Relaxed structures: Nb2S9

In Nb2S9, every S atom was replaced by Se or Te. Each began in the structure of Nb2S9, and the atoms and the lattice relaxed within its symmetry.

Nb2S9 (C2/c), relaxed in HSE06+D3 (VASP):
{"group": "C2/c", "cell": {"a": 10.535, "b": 12.394, "c": 7.863, "beta": 95.71}, "sites": [["Nb", "8f", 0.1305, 0.2306, 0.9103], ["S", "4e", 0, 0.0869, 0.75], ["S", "8f", 0.0571, 0.1485, 0.4784], ["S", "8f", 0.1028, 0.293, 0.5953], ["S", "8f", 0.1658, 0.35, 0.1646], ["S", "8f", 0.2301, 0.4112, 0.9513]]}

Nb2S9 (C2/c), relaxed in rev-vdW-DF2 (VASP):
{"group": "C2/c", "cell": {"a": 10.467, "b": 12.065, "c": 7.71, "beta": 93.72}, "sites": [["Nb", "8f", 0.1293, 0.2306, 0.9105], ["S", "4e", 0, 0.0804, 0.75], ["S", "8f", 0.0625, 0.1484, 0.4662], ["S", "8f", 0.1056, 0.299, 0.592], ["S", "8f", 0.163, 0.3544, 0.1712], ["S", "8f", 0.2332, 0.4171, 0.9481]]}

Nb2S9 (C2/c), relaxed in r2SCAN+D3(BJ) (VASP):
{"group": "C2/c", "cell": {"a": 10.476, "b": 12.112, "c": 7.741, "beta": 93.86}, "sites": [["Nb", "8f", 0.13, 0.2311, 0.9107], ["S", "4e", 0, 0.0827, 0.75], ["S", "8f", 0.0621, 0.1494, 0.4703], ["S", "8f", 0.1052, 0.2978, 0.5918], ["S", "8f", 0.1639, 0.354, 0.1696], ["S", "8f", 0.2329, 0.4161, 0.9503]]}

Nb2Se9 (C2/c), relaxed in rev-vdW-DF2 (VASP):
{"group": "C2/c", "cell": {"a": 10.903, "b": 12.677, "c": 8.127, "beta": 94.34}, "sites": [["Nb", "8f", 0.1305, 0.2314, 0.9139], ["Se", "4e", 0, 0.0787, 0.75], ["Se", "8f", 0.0594, 0.1461, 0.4526], ["Se", "8f", 0.1044, 0.3087, 0.601], ["Se", "8f", 0.1608, 0.349, 0.1828], ["Se", "8f", 0.2354, 0.4206, 0.9421]]}

Nb2Te9 (C2/c), relaxed in HSE06+D3 (VASP):
{"group": "C2/c", "cell": {"a": 11.582, "b": 13.859, "c": 8.958, "beta": 95.4}, "sites": [["Nb", "8f", 0.1338, 0.2327, 0.9185], ["Te", "4e", 0, 0.0857, 0.75], ["Te", "8f", 0.0569, 0.1473, 0.4494], ["Te", "8f", 0.1015, 0.3119, 0.6141], ["Te", "8f", 0.16, 0.3409, 0.1864], ["Te", "8f", 0.2358, 0.4198, 0.9416]]}

Nb2Te9 (C2/c), relaxed in rev-vdW-DF2 (VASP):
{"group": "C2/c", "cell": {"a": 11.581, "b": 13.643, "c": 8.903, "beta": 94.2}, "sites": [["Nb", "8f", 0.1321, 0.2342, 0.9184], ["Te", "4e", 0, 0.0825, 0.75], ["Te", "8f", 0.0605, 0.1486, 0.4407], ["Te", "8f", 0.1028, 0.3195, 0.6142], ["Te", "8f", 0.1589, 0.3418, 0.1927], ["Te", "8f", 0.2416, 0.4238, 0.9405]]}
